Relaxed point defects in WSe2 (P63/mmc)

Each is one defect in a periodic cell, named by the atoms that it adds and removes. Nearby atoms may have rearranged, and its site needn't be the most stable one. Unless it was free, the lattice is the bulk crystal's, which may come from another functional.

As in place of one Se atom (AsSe35W18, charge +1), loosely relaxed in r2SCAN+rVV10:
54
Lattice="9.8993 0 0 4.9497 8.5731 0 0 0 13.1502" pbc="T T T"
Se 1.661 0.952 1.636
Se 4.961 0.955 1.64
Se 8.258 0.954 1.637
Se 3.309 3.811 1.641
Se 6.61 3.811 1.641
Se 9.91 3.812 1.637
Se 4.957 6.668 1.639
Se 8.261 6.667 1.639
Se 11.559 6.669 1.64
W 3.303 1.901 3.305
W 6.606 1.903 3.306
W 9.905 1.903 3.3
W 4.954 4.761 3.305
W 8.256 4.76 3.305
W 11.551 4.761 3.306
W 6.604 7.62 3.302
W 9.904 7.62 3.304
W 13.202 7.622 3.305
Se 1.654 0.957 4.96
Se 4.957 0.959 4.96
Se 8.265 0.962 4.963
Se 3.307 3.816 4.959
Se 6.609 3.816 4.96
Se 9.908 3.809 4.962
Se 4.958 6.676 4.958
Se 8.257 6.674 4.958
Se 11.557 6.674 4.96
Se 3.291 1.891 8.19
Se 6.591 1.892 8.189
As 9.899 1.891 8.199
Se 8.239 4.749 8.196
Se 4.943 4.752 8.182
Se 11.541 4.752 8.191
Se 6.594 7.605 8.196
Se 9.888 7.611 8.198
Se 13.191 7.612 8.187
W 1.64 0.947 9.835
W 4.947 0.957 9.847
W 8.266 0.956 9.83
W 3.306 3.809 9.835
W 6.585 3.805 9.84
W 9.895 3.802 9.835
W 4.942 6.657 9.838
W 8.25 6.662 9.849
W 11.552 6.665 9.844
Se 3.293 1.905 11.502
Se 6.593 1.902 11.502
Se 9.896 1.9 11.508
Se 8.235 4.749 11.503
Se 4.937 4.756 11.503
Se 11.549 4.757 11.498
Se 6.585 7.605 11.503
Se 9.892 7.613 11.505
Se 13.197 7.614 11.501

As in place of one Se atom (AsSe75W38, charge -1), relaxed in r2SCAN+rVV10:
114
Lattice="-11.5492 -8.5731 0 -13.1991 5.7154 0 -6.5996 0 -13.1502" pbc="T T T"
Se -16.501 -7.621 -11.523
Se -24.748 -4.764 -11.524
Se -21.448 -4.765 -11.523
Se -18.149 -4.766 -11.523
Se -14.85 -4.764 -11.523
Se -26.399 -1.906 -11.524
Se -23.099 -1.907 -11.524
Se -19.799 -1.907 -11.523
Se -16.5 -1.907 -11.524
Se -13.2 -1.906 -11.524
Se -9.899 -1.906 -11.523
Se -24.749 0.951 -11.524
Se -21.449 0.951 -11.524
Se -18.149 0.951 -11.524
Se -14.849 0.951 -11.524
Se -11.549 0.951 -11.524
Se -8.248 0.952 -11.523
Se -19.799 3.81 -11.523
Se -16.499 3.809 -11.524
W -18.148 -6.668 -9.853
W -14.849 -6.669 -9.858
W -26.397 -3.811 -9.858
W -23.097 -3.811 -9.858
W -19.797 -3.811 -9.857
W -16.5 -3.811 -9.858
W -13.199 -3.811 -9.858
W -24.748 -0.953 -9.858
W -21.448 -0.953 -9.858
W -18.148 -0.953 -9.858
W -14.849 -0.953 -9.858
W -11.549 -0.953 -9.858
W -8.249 -0.952 -9.857
W -23.098 1.905 -9.858
W -19.798 1.905 -9.858
W -16.498 1.905 -9.858
W -13.198 1.905 -9.858
W -9.897 1.904 -9.857
W -18.148 4.763 -9.858
Se -16.499 -7.622 -8.188
Se -21.448 -4.764 -8.191
Se -18.149 -4.765 -8.187
Se -14.85 -4.764 -8.192
Se -11.549 -4.764 -8.192
Se -26.399 -1.906 -8.192
Se -23.098 -1.907 -8.192
Se -19.798 -1.907 -8.192
Se -16.5 -1.907 -8.192
Se -13.2 -1.906 -8.192
Se -9.899 -1.906 -8.192
Se -21.448 0.951 -8.192
Se -18.149 0.952 -8.192
Se -14.849 0.951 -8.193
Se -11.549 0.951 -8.192
Se -8.248 0.952 -8.187
Se -19.798 3.81 -8.192
Se -16.499 3.81 -8.192
Se -13.199 3.809 -8.193
As -18.15 -6.667 -4.998
Se -14.864 -6.667 -4.953
Se -11.554 -6.665 -4.957
Se -23.102 -3.809 -4.956
Se -19.793 -3.823 -4.953
Se -16.506 -3.823 -4.952
Se -13.197 -3.808 -4.957
Se -9.895 -3.807 -4.957
Se -21.449 -0.958 -4.956
Se -18.149 -0.961 -4.954
Se -14.848 -0.956 -4.956
Se -11.543 -0.948 -4.954
Se -8.242 -0.94 -4.952
Se -4.958 -0.941 -4.953
Se -19.798 1.902 -4.956
Se -16.502 1.906 -4.956
Se -13.198 1.907 -4.955
Se -9.886 1.906 -4.952
Se -14.857 4.767 -4.954
W -13.202 -7.618 -3.289
W -21.456 -4.76 -3.29
W -18.15 -4.779 -3.287
W -14.843 -4.759 -3.291
W -11.547 -4.76 -3.292
W -8.249 -4.768 -3.292
W -23.104 -1.905 -3.292
W -19.801 -1.909 -3.289
W -16.497 -1.907 -3.289
W -13.195 -1.904 -3.291
W -9.897 -1.906 -3.289
W -6.601 -1.913 -3.291
W -18.15 0.947 -3.292
W -14.85 0.951 -3.293
W -11.55 0.955 -3.289
W -8.237 0.96 -3.288
W -4.964 0.959 -3.288
W -16.503 3.808 -3.289
W -13.205 3.813 -3.292
Se -14.849 -6.661 -1.627
Se -11.551 -6.664 -1.627
Se -23.104 -3.808 -1.626
Se -19.804 -3.813 -1.626
Se -16.493 -3.812 -1.626
Se -13.195 -3.807 -1.627
Se -9.896 -3.81 -1.627
Se -6.599 -3.815 -1.627
Se -21.451 -0.955 -1.627
Se -18.148 -0.957 -1.627
Se -14.845 -0.952 -1.628
Se -8.245 -0.955 -1.626
Se -4.955 -0.956 -1.626
Se -11.545 -0.95 -1.627
Se -16.5 1.903 -1.628
Se -13.201 1.908 -1.628
Se -9.9 1.911 -1.626
Se -6.6 1.905 -1.616
Se -14.854 4.766 -1.627

As in place of one Se atom (AsSe75W38, atomic moments summing to 0.9 μB), relaxed in r2SCAN+rVV10:
114
Lattice="-11.5492 -8.5731 0 -13.1991 5.7154 0 -6.5996 0 -13.1502" pbc="T T T"
Se -16.499 -7.619 -11.518
Se -24.747 -4.761 -11.52
Se -21.447 -4.762 -11.518
Se -18.149 -4.762 -11.518
Se -14.85 -4.761 -11.518
Se -26.399 -1.904 -11.519
Se -23.098 -1.904 -11.52
Se -19.799 -1.905 -11.519
Se -16.499 -1.904 -11.519
Se -13.199 -1.903 -11.52
Se -9.898 -1.902 -11.519
Se -24.748 0.954 -11.519
Se -21.449 0.954 -11.519
Se -18.149 0.954 -11.52
Se -14.849 0.954 -11.52
Se -11.547 0.954 -11.519
Se -8.248 0.955 -11.518
Se -19.799 3.813 -11.518
Se -16.499 3.812 -11.519
W -18.148 -6.666 -9.85
W -14.849 -6.666 -9.852
W -26.397 -3.809 -9.854
W -23.097 -3.809 -9.853
W -19.797 -3.809 -9.851
W -16.499 -3.808 -9.852
W -13.199 -3.808 -9.854
W -24.748 -0.951 -9.854
W -21.448 -0.95 -9.854
W -18.149 -0.95 -9.854
W -14.849 -0.95 -9.854
W -11.549 -0.95 -9.854
W -8.249 -0.948 -9.852
W -23.098 1.908 -9.854
W -19.798 1.908 -9.854
W -16.498 1.907 -9.854
W -13.198 1.907 -9.854
W -9.897 1.906 -9.851
W -18.148 4.766 -9.852
Se -16.501 -7.618 -8.186
Se -21.449 -4.762 -8.189
Se -18.149 -4.764 -8.185
Se -14.85 -4.762 -8.19
Se -11.55 -4.762 -8.191
Se -26.399 -1.905 -8.19
Se -23.099 -1.905 -8.19
Se -19.799 -1.904 -8.19
Se -16.5 -1.904 -8.19
Se -13.2 -1.904 -8.19
Se -9.9 -1.904 -8.19
Se -21.45 0.954 -8.191
Se -18.149 0.954 -8.191
Se -14.85 0.953 -8.191
Se -11.55 0.953 -8.19
Se -8.247 0.955 -8.185
Se -19.799 3.812 -8.19
Se -16.499 3.811 -8.19
Se -13.2 3.81 -8.191
As -18.151 -6.669 -4.989
Se -14.858 -6.666 -4.962
Se -11.553 -6.664 -4.963
Se -23.107 -3.806 -4.964
Se -19.798 -3.818 -4.962
Se -16.502 -3.818 -4.961
Se -13.193 -3.805 -4.964
Se -9.895 -3.809 -4.964
Se -21.45 -0.957 -4.963
Se -18.148 -0.962 -4.961
Se -14.846 -0.954 -4.962
Se -11.543 -0.948 -4.961
Se -8.245 -0.948 -4.962
Se -4.956 -0.949 -4.962
Se -19.798 1.896 -4.964
Se -16.501 1.903 -4.962
Se -13.201 1.909 -4.962
Se -9.894 1.908 -4.962
Se -14.857 4.767 -4.961
W -13.202 -7.617 -3.3
W -21.461 -4.758 -3.304
W -18.151 -4.777 -3.304
W -14.841 -4.758 -3.304
W -11.547 -4.761 -3.301
W -8.251 -4.768 -3.301
W -23.104 -1.904 -3.301
W -19.804 -1.91 -3.3
W -16.496 -1.909 -3.299
W -13.195 -1.903 -3.3
W -9.899 -1.909 -3.3
W -6.602 -1.918 -3.304
W -18.15 0.942 -3.301
W -14.85 0.951 -3.301
W -11.554 0.955 -3.3
W -8.243 0.956 -3.305
W -4.963 0.956 -3.306
W -16.504 3.805 -3.3
W -13.209 3.814 -3.301
Se -14.852 -6.662 -1.641
Se -11.552 -6.665 -1.637
Se -23.106 -3.808 -1.637
Se -19.807 -3.815 -1.64
Se -16.495 -3.814 -1.641
Se -13.196 -3.807 -1.637
Se -9.897 -3.811 -1.636
Se -6.6 -3.817 -1.637
Se -21.452 -0.956 -1.638
Se -18.149 -0.96 -1.638
Se -14.846 -0.953 -1.637
Se -8.245 -0.957 -1.64
Se -4.957 -0.958 -1.64
Se -11.545 -0.949 -1.637
Se -16.502 1.901 -1.638
Se -13.202 1.909 -1.637
Se -9.902 1.911 -1.64
Se -6.602 1.903 -1.634
Se -14.856 4.766 -1.638

Ta in place of one W atom (Se76TaW37, charge +1), relaxed in r2SCAN+rVV10:
114
Lattice="-11.5492 -8.5731 0 -13.1991 5.7154 0 -6.5996 0 -13.1502" pbc="T T T"
Se -16.46 -7.636 -11.534
Se -24.735 -4.762 -11.524
Se -21.438 -4.761 -11.519
Se -14.848 -4.763 -11.517
Se -18.143 -4.721 -11.535
Se -26.377 -1.909 -11.522
Se -23.087 -1.904 -11.523
Se -19.797 -1.884 -11.522
Se -16.493 -1.887 -11.523
Se -13.201 -1.908 -11.524
Se -9.908 -1.913 -11.523
Se -11.558 0.949 -11.523
Se -8.276 0.936 -11.537
Se -24.749 0.951 -11.523
Se -21.447 0.963 -11.523
Se -18.146 0.964 -11.523
Se -14.844 0.955 -11.526
Se -19.794 3.819 -11.518
Se -16.482 3.805 -11.521
Ta -18.143 -6.665 -9.861
W -14.82 -6.673 -9.86
W -26.382 -3.813 -9.861
W -23.084 -3.81 -9.862
W -19.795 -3.782 -9.862
W -16.49 -3.783 -9.86
W -13.199 -3.811 -9.86
W -24.732 -0.951 -9.86
W -11.554 -0.955 -9.862
W -8.264 -0.962 -9.862
W -21.447 -0.937 -9.861
W -18.143 -0.937 -9.861
W -14.841 -0.943 -9.861
W -23.101 1.902 -9.861
W -19.794 1.918 -9.862
W -16.489 1.904 -9.861
W -13.2 1.908 -9.862
W -9.914 1.9 -9.863
W -18.126 4.753 -9.861
Se -16.463 -7.637 -8.187
Se -21.44 -4.764 -8.206
Se -14.85 -4.764 -8.204
Se -11.551 -4.765 -8.199
Se -18.146 -4.723 -8.188
Se -26.378 -1.91 -8.2
Se -23.088 -1.905 -8.2
Se -19.798 -1.886 -8.201
Se -16.494 -1.888 -8.2
Se -13.202 -1.908 -8.198
Se -9.91 -1.913 -8.2
Se -11.56 0.948 -8.201
Se -8.28 0.935 -8.187
Se -21.448 0.962 -8.2
Se -18.147 0.963 -8.2
Se -14.846 0.954 -8.197
Se -19.798 3.817 -8.205
Se -16.484 3.804 -8.201
Se -13.188 3.809 -8.199
Se -18.147 -6.666 -4.952
Se -14.847 -6.666 -4.95
Se -19.797 -3.809 -4.951
Se -16.497 -3.809 -4.951
Se -9.897 -3.808 -4.95
Se -21.447 -0.95 -4.95
Se -18.147 -0.951 -4.951
Se -14.846 -0.951 -4.95
Se -4.948 -0.95 -4.951
Se -8.247 -0.95 -4.951
Se -19.796 1.908 -4.951
Se -16.497 1.907 -4.951
Se -9.898 1.908 -4.951
Se -14.847 4.765 -4.95
Se -11.547 -6.665 -4.95
Se -23.097 -3.808 -4.95
Se -13.197 -3.809 -4.95
Se -11.547 -0.95 -4.95
Se -13.197 1.907 -4.949
W -13.2 -7.62 -3.287
W -21.45 -4.762 -3.287
W -18.149 -4.763 -3.288
W -14.85 -4.763 -3.287
W -11.55 -4.763 -3.286
W -8.249 -4.762 -3.288
W -23.099 -1.904 -3.287
W -19.799 -1.905 -3.288
W -16.499 -1.906 -3.288
W -13.199 -1.905 -3.287
W -9.899 -1.905 -3.287
W -6.6 -1.905 -3.288
W -18.149 0.952 -3.289
W -14.85 0.952 -3.287
W -11.55 0.953 -3.286
W -8.25 0.953 -3.288
W -4.95 0.953 -3.288
W -16.5 3.811 -3.287
W -13.2 3.811 -3.287
Se -14.85 -6.668 -1.624
Se -11.55 -6.667 -1.622
Se -23.099 -3.809 -1.623
Se -19.8 -3.809 -1.624
Se -16.499 -3.81 -1.624
Se -13.199 -3.81 -1.623
Se -9.899 -3.81 -1.624
Se -6.6 -3.81 -1.625
Se -21.449 -0.952 -1.624
Se -18.149 -0.952 -1.625
Se -14.85 -0.953 -1.624
Se -11.549 -0.952 -1.624
Se -8.25 -0.952 -1.625
Se -4.95 -0.952 -1.624
Se -16.499 1.905 -1.625
Se -13.2 1.906 -1.624
Se -9.9 1.906 -1.624
Se -6.6 1.906 -1.625
Se -14.85 4.764 -1.624

Ta in place of one W atom (Se76TaW37, charge -1), relaxed in r2SCAN+rVV10:
114
Lattice="-11.5492 -8.5731 0 -13.1991 5.7154 0 -6.5996 0 -13.1502" pbc="T T T"
Se -16.471 -7.639 -11.544
Se -24.745 -4.766 -11.527
Se -21.447 -4.766 -11.524
Se -14.853 -4.766 -11.523
Se -18.15 -4.731 -11.544
Se -26.39 -1.91 -11.528
Se -23.095 -1.907 -11.527
Se -19.802 -1.897 -11.527
Se -16.499 -1.898 -11.528
Se -13.204 -1.909 -11.527
Se -9.908 -1.913 -11.528
Se -24.753 0.948 -11.527
Se -11.558 0.948 -11.528
Se -8.28 0.933 -11.545
Se -21.452 0.956 -11.527
Se -18.15 0.956 -11.527
Se -14.849 0.951 -11.529
Se -19.8 3.812 -11.523
Se -16.493 3.803 -11.528
Ta -18.149 -6.668 -9.862
W -14.833 -6.673 -9.862
W -26.391 -3.814 -9.863
W -23.096 -3.811 -9.863
W -19.804 -3.795 -9.863
W -16.494 -3.795 -9.862
W -13.201 -3.812 -9.862
W -24.743 -0.957 -9.862
W -11.556 -0.956 -9.863
W -8.261 -0.966 -9.862
W -21.449 -0.945 -9.863
W -18.148 -0.946 -9.863
W -14.85 -0.949 -9.863
W -23.106 1.902 -9.862
W -19.799 1.907 -9.863
W -16.494 1.902 -9.863
W -13.202 1.902 -9.863
W -9.915 1.901 -9.863
W -18.138 4.75 -9.863
Se -16.471 -7.639 -8.181
Se -21.447 -4.765 -8.201
Se -14.853 -4.766 -8.202
Se -11.553 -4.768 -8.198
Se -18.15 -4.73 -8.18
Se -26.39 -1.91 -8.197
Se -23.094 -1.907 -8.198
Se -19.801 -1.897 -8.198
Se -16.499 -1.897 -8.196
Se -13.204 -1.909 -8.198
Se -9.908 -1.913 -8.197
Se -11.558 0.948 -8.197
Se -8.28 0.934 -8.18
Se -21.451 0.956 -8.198
Se -18.15 0.956 -8.199
Se -14.849 0.951 -8.196
Se -19.8 3.812 -8.202
Se -16.493 3.804 -8.198
Se -13.196 3.807 -8.198
Se -18.149 -6.667 -4.956
Se -14.849 -6.667 -4.953
Se -11.549 -6.667 -4.952
Se -23.099 -3.809 -4.953
Se -19.8 -3.81 -4.954
Se -16.499 -3.809 -4.954
Se -13.199 -3.81 -4.953
Se -9.9 -3.81 -4.953
Se -21.449 -0.952 -4.953
Se -18.149 -0.952 -4.954
Se -14.849 -0.952 -4.953
Se -11.549 -0.952 -4.953
Se -8.249 -0.952 -4.954
Se -4.95 -0.952 -4.954
Se -19.799 1.906 -4.954
Se -16.499 1.906 -4.953
Se -13.199 1.906 -4.953
Se -9.9 1.906 -4.954
Se -14.849 4.764 -4.953
W -13.2 -7.62 -3.286
W -21.45 -4.763 -3.287
W -18.15 -4.763 -3.289
W -14.85 -4.762 -3.288
W -11.55 -4.763 -3.286
W -8.25 -4.763 -3.287
W -23.099 -1.905 -3.286
W -19.8 -1.905 -3.287
W -16.5 -1.906 -3.288
W -13.199 -1.906 -3.287
W -9.9 -1.905 -3.288
W -6.6 -1.905 -3.288
W -18.149 0.952 -3.288
W -14.85 0.952 -3.288
W -11.55 0.952 -3.288
W -8.25 0.952 -3.289
W -4.951 0.953 -3.289
W -16.5 3.81 -3.287
W -13.2 3.81 -3.287
Se -14.849 -6.666 -1.621
Se -11.549 -6.667 -1.619
Se -23.099 -3.809 -1.621
Se -19.799 -3.81 -1.622
Se -16.499 -3.81 -1.622
Se -13.199 -3.809 -1.621
Se -9.898 -3.809 -1.621
Se -6.599 -3.809 -1.621
Se -21.448 -0.951 -1.621
Se -18.148 -0.952 -1.622
Se -14.849 -0.952 -1.622
Se -11.549 -0.952 -1.622
Se -8.249 -0.951 -1.622
Se -4.95 -0.951 -1.622
Se -16.499 1.906 -1.622
Se -13.199 1.906 -1.621
Se -9.899 1.906 -1.622
Se -6.6 1.906 -1.623
Se -14.849 4.764 -1.621

Ta in place of one W atom (Se76TaW37, atomic moments summing to 0.9 μB), relaxed in r2SCAN+rVV10:
114
Lattice="-11.5492 -8.5731 0 -13.1991 5.7154 0 -6.5996 0 -13.1502" pbc="T T T"
Se -16.46 -7.635 -11.537
Se -24.736 -4.762 -11.525
Se -21.438 -4.761 -11.519
Se -14.847 -4.762 -11.519
Se -18.143 -4.722 -11.537
Se -26.378 -1.908 -11.524
Se -23.087 -1.903 -11.524
Se -19.796 -1.887 -11.524
Se -16.492 -1.888 -11.524
Se -13.199 -1.906 -11.525
Se -9.906 -1.911 -11.524
Se -8.275 0.937 -11.539
Se -24.747 0.951 -11.524
Se -21.446 0.962 -11.524
Se -18.144 0.963 -11.524
Se -14.843 0.955 -11.527
Se -11.555 0.95 -11.525
Se -19.794 3.818 -11.519
Se -16.483 3.806 -11.523
Ta -18.142 -6.664 -9.861
W -14.821 -6.671 -9.86
W -26.382 -3.812 -9.861
W -23.086 -3.808 -9.861
W -19.796 -3.784 -9.861
W -16.488 -3.785 -9.86
W -13.196 -3.809 -9.86
W -24.733 -0.951 -9.86
W -11.552 -0.954 -9.861
W -8.26 -0.962 -9.862
W -21.444 -0.938 -9.861
W -18.142 -0.938 -9.861
W -14.841 -0.943 -9.861
W -23.1 1.904 -9.861
W -19.793 1.915 -9.861
W -16.487 1.905 -9.861
W -13.198 1.908 -9.862
W -9.912 1.903 -9.862
W -18.127 4.753 -9.861
Se -16.461 -7.636 -8.185
Se -21.439 -4.762 -8.203
Se -14.847 -4.763 -8.202
Se -11.548 -4.764 -8.197
Se -18.144 -4.723 -8.185
Se -26.379 -1.908 -8.198
Se -23.087 -1.903 -8.198
Se -19.796 -1.887 -8.199
Se -16.492 -1.889 -8.197
Se -13.199 -1.906 -8.197
Se -9.906 -1.911 -8.198
Se -8.277 0.936 -8.184
Se -21.446 0.962 -8.198
Se -18.145 0.963 -8.199
Se -14.843 0.955 -8.195
Se -11.556 0.95 -8.198
Se -19.795 3.817 -8.203
Se -16.483 3.806 -8.199
Se -13.187 3.81 -8.198
Se -18.148 -6.667 -4.954
Se -14.848 -6.666 -4.952
Se -11.548 -6.666 -4.951
Se -23.098 -3.808 -4.951
Se -19.798 -3.809 -4.952
Se -16.498 -3.809 -4.952
Se -13.198 -3.809 -4.951
Se -9.898 -3.809 -4.951
Se -21.448 -0.951 -4.952
Se -18.148 -0.951 -4.952
Se -14.847 -0.951 -4.952
Se -11.548 -0.951 -4.951
Se -8.248 -0.951 -4.952
Se -4.949 -0.951 -4.952
Se -19.797 1.907 -4.952
Se -16.498 1.907 -4.952
Se -13.198 1.907 -4.951
Se -9.899 1.907 -4.952
Se -14.848 4.765 -4.951
W -13.199 -7.62 -3.286
W -21.45 -4.762 -3.287
W -18.149 -4.763 -3.288
W -14.85 -4.763 -3.287
W -11.549 -4.763 -3.286
W -8.249 -4.762 -3.288
W -23.099 -1.904 -3.286
W -19.799 -1.905 -3.288
W -16.499 -1.906 -3.288
W -13.199 -1.905 -3.287
W -9.899 -1.905 -3.287
W -6.6 -1.905 -3.288
W -18.149 0.953 -3.288
W -14.849 0.952 -3.287
W -11.55 0.953 -3.287
W -8.25 0.953 -3.288
W -4.95 0.953 -3.288
W -16.499 3.811 -3.287
W -13.2 3.811 -3.287
Se -14.849 -6.667 -1.622
Se -11.549 -6.667 -1.621
Se -23.099 -3.809 -1.622
Se -19.799 -3.809 -1.623
Se -16.499 -3.81 -1.623
Se -13.199 -3.81 -1.622
Se -9.898 -3.809 -1.622
Se -6.599 -3.81 -1.623
Se -21.448 -0.951 -1.622
Se -18.149 -0.952 -1.623
Se -14.849 -0.952 -1.623
Se -11.549 -0.952 -1.622
Se -8.249 -0.951 -1.623
Se -4.95 -0.951 -1.623
Se -16.499 1.906 -1.623
Se -13.199 1.906 -1.622
Se -9.899 1.906 -1.623
Se -6.6 1.906 -1.623
Se -14.849 4.764 -1.622

Nb in place of one W atom (NbSe76W37, charge +1), relaxed in r2SCAN+rVV10:
114
Lattice="-11.5492 -8.5731 0 -13.1991 5.7154 0 -6.5995 0 -13.1494" pbc="T T T"
Se -16.45 -7.642 -11.538
Se -24.733 -4.764 -11.522
Se -21.436 -4.763 -11.514
Se -14.851 -4.765 -11.513
Se -18.143 -4.711 -11.538
Se -26.374 -1.911 -11.52
Se -23.086 -1.904 -11.521
Se -19.797 -1.881 -11.521
Se -16.494 -1.884 -11.521
Se -13.203 -1.91 -11.523
Se -9.911 -1.914 -11.521
Se -24.75 0.949 -11.521
Se -11.56 0.947 -11.522
Se -8.286 0.931 -11.54
Se -21.447 0.964 -11.521
Se -18.146 0.966 -11.522
Se -14.844 0.955 -11.525
Se -19.795 3.822 -11.514
Se -16.479 3.803 -11.52
Nb -18.142 -6.665 -9.86
W -14.82 -6.678 -9.859
W -26.379 -3.815 -9.86
W -23.084 -3.81 -9.86
W -19.791 -3.78 -9.86
W -16.494 -3.781 -9.859
W -13.2 -3.812 -9.859
W -24.731 -0.953 -9.859
W -11.558 -0.957 -9.861
W -8.268 -0.96 -9.861
W -21.446 -0.935 -9.86
W -18.144 -0.933 -9.86
W -14.842 -0.942 -9.86
W -23.104 1.901 -9.86
W -19.795 1.918 -9.86
W -16.488 1.903 -9.86
W -13.201 1.906 -9.861
W -9.914 1.895 -9.861
W -18.122 4.755 -9.86
Se -16.454 -7.643 -8.181
Se -21.438 -4.765 -8.207
Se -14.853 -4.766 -8.206
Se -11.552 -4.767 -8.198
Se -18.146 -4.714 -8.182
Se -26.376 -1.912 -8.199
Se -23.086 -1.906 -8.199
Se -19.798 -1.883 -8.2
Se -16.495 -1.885 -8.199
Se -13.204 -1.91 -8.197
Se -9.913 -1.915 -8.199
Se -11.562 0.946 -8.2
Se -8.289 0.929 -8.182
Se -21.449 0.963 -8.199
Se -18.148 0.965 -8.199
Se -14.846 0.954 -8.195
Se -19.798 3.82 -8.207
Se -16.481 3.802 -8.199
Se -13.185 3.807 -8.198
Se -18.147 -6.666 -4.952
Se -19.797 -3.809 -4.95
Se -16.497 -3.809 -4.95
Se -18.147 -0.951 -4.95
Se -8.247 -0.95 -4.95
Se -4.948 -0.95 -4.951
Se -19.796 1.907 -4.951
Se -14.847 -6.666 -4.95
Se -11.547 -6.665 -4.949
Se -23.097 -3.808 -4.949
Se -13.197 -3.809 -4.949
Se -9.897 -3.808 -4.949
Se -21.447 -0.95 -4.95
Se -14.846 -0.951 -4.949
Se -11.547 -0.95 -4.949
Se -16.497 1.907 -4.95
Se -13.197 1.907 -4.949
Se -9.898 1.908 -4.95
Se -14.847 4.765 -4.949
W -13.2 -7.62 -3.286
W -21.45 -4.762 -3.287
W -18.15 -4.763 -3.288
W -14.85 -4.763 -3.287
W -11.55 -4.763 -3.286
W -8.249 -4.762 -3.287
W -23.099 -1.904 -3.286
W -19.799 -1.905 -3.288
W -16.499 -1.906 -3.288
W -13.199 -1.906 -3.286
W -9.899 -1.905 -3.287
W -6.6 -1.905 -3.288
W -18.149 0.952 -3.288
W -14.85 0.952 -3.287
W -11.55 0.953 -3.286
W -8.25 0.953 -3.288
W -4.95 0.953 -3.288
W -16.5 3.811 -3.287
W -13.2 3.811 -3.286
Se -14.85 -6.668 -1.624
Se -11.55 -6.667 -1.622
Se -23.099 -3.809 -1.623
Se -19.799 -3.809 -1.624
Se -16.5 -3.81 -1.624
Se -13.199 -3.81 -1.623
Se -9.899 -3.81 -1.624
Se -6.6 -3.81 -1.624
Se -21.449 -0.952 -1.624
Se -18.149 -0.952 -1.625
Se -14.85 -0.953 -1.624
Se -11.549 -0.952 -1.624
Se -8.25 -0.952 -1.625
Se -4.95 -0.952 -1.625
Se -16.5 1.905 -1.625
Se -13.2 1.906 -1.624
Se -9.9 1.906 -1.624
Se -6.6 1.906 -1.625
Se -14.85 4.764 -1.624

Nb in place of one W atom (NbSe76W37, charge -1), relaxed in r2SCAN+rVV10:
114
Lattice="-11.5492 -8.5731 0 -13.1991 5.7154 0 -6.5995 0 -13.1494" pbc="T T T"
Se -16.461 -7.644 -11.548
Se -24.742 -4.767 -11.527
Se -21.443 -4.767 -11.52
Se -14.856 -4.768 -11.52
Se -18.15 -4.72 -11.549
Se -26.386 -1.912 -11.527
Se -23.093 -1.907 -11.526
Se -19.802 -1.893 -11.526
Se -16.499 -1.894 -11.527
Se -13.206 -1.911 -11.527
Se -9.912 -1.914 -11.526
Se -24.754 0.946 -11.526
Se -11.561 0.946 -11.527
Se -8.289 0.928 -11.549
Se -21.452 0.958 -11.526
Se -18.151 0.959 -11.526
Se -14.85 0.951 -11.529
Se -19.8 3.816 -11.52
Se -16.49 3.803 -11.527
Nb -18.149 -6.668 -9.862
W -14.832 -6.678 -9.861
W -26.388 -3.815 -9.862
W -23.094 -3.811 -9.862
W -19.799 -3.791 -9.862
W -16.499 -3.791 -9.861
W -13.202 -3.813 -9.862
W -24.74 -0.957 -9.862
W -11.559 -0.958 -9.862
W -8.267 -0.963 -9.862
W -21.449 -0.942 -9.862
W -18.149 -0.942 -9.862
W -14.849 -0.947 -9.862
W -23.108 1.9 -9.862
W -19.8 1.909 -9.862
W -16.494 1.902 -9.862
W -13.204 1.902 -9.862
W -9.915 1.896 -9.862
W -18.133 4.753 -9.862
Se -16.461 -7.644 -8.174
Se -21.443 -4.767 -8.203
Se -14.856 -4.768 -8.203
Se -11.555 -4.769 -8.197
Se -18.15 -4.719 -8.174
Se -26.386 -1.912 -8.197
Se -23.092 -1.907 -8.197
Se -19.801 -1.893 -8.197
Se -16.499 -1.894 -8.196
Se -13.206 -1.911 -8.197
Se -9.912 -1.914 -8.197
Se -11.561 0.946 -8.197
Se -8.289 0.929 -8.174
Se -21.452 0.958 -8.197
Se -18.15 0.959 -8.197
Se -14.849 0.952 -8.195
Se -19.8 3.816 -8.203
Se -16.489 3.803 -8.197
Se -13.193 3.806 -8.197
Se -18.149 -6.667 -4.956
Se -14.849 -6.667 -4.953
Se -11.549 -6.667 -4.951
Se -23.099 -3.809 -4.953
Se -19.8 -3.81 -4.953
Se -16.499 -3.809 -4.954
Se -13.199 -3.81 -4.953
Se -9.9 -3.81 -4.952
Se -21.449 -0.952 -4.952
Se -18.149 -0.952 -4.953
Se -14.849 -0.952 -4.953
Se -11.549 -0.952 -4.953
Se -8.249 -0.952 -4.953
Se -4.95 -0.952 -4.953
Se -19.799 1.906 -4.953
Se -16.499 1.906 -4.953
Se -13.199 1.906 -4.953
Se -9.9 1.907 -4.953
Se -14.849 4.764 -4.952
W -13.2 -7.62 -3.286
W -21.45 -4.763 -3.287
W -18.15 -4.763 -3.289
W -14.85 -4.762 -3.287
W -11.55 -4.763 -3.286
W -8.25 -4.763 -3.287
W -23.099 -1.905 -3.286
W -19.8 -1.905 -3.287
W -16.5 -1.905 -3.288
W -13.2 -1.906 -3.287
W -9.9 -1.905 -3.287
W -6.6 -1.905 -3.287
W -18.15 0.952 -3.287
W -14.85 0.952 -3.287
W -11.55 0.952 -3.287
W -8.25 0.952 -3.289
W -4.951 0.953 -3.289
W -16.5 3.81 -3.287
W -13.2 3.81 -3.287
Se -14.85 -6.666 -1.621
Se -11.549 -6.667 -1.619
Se -23.099 -3.809 -1.621
Se -19.799 -3.809 -1.622
Se -16.499 -3.81 -1.622
Se -13.199 -3.809 -1.621
Se -9.898 -3.809 -1.621
Se -6.599 -3.81 -1.621
Se -21.448 -0.951 -1.621
Se -18.148 -0.952 -1.622
Se -14.849 -0.952 -1.622
Se -11.549 -0.952 -1.622
Se -8.249 -0.951 -1.622
Se -4.95 -0.951 -1.622
Se -16.499 1.906 -1.622
Se -13.199 1.906 -1.621
Se -9.899 1.906 -1.622
Se -6.6 1.906 -1.623
Se -14.849 4.764 -1.621
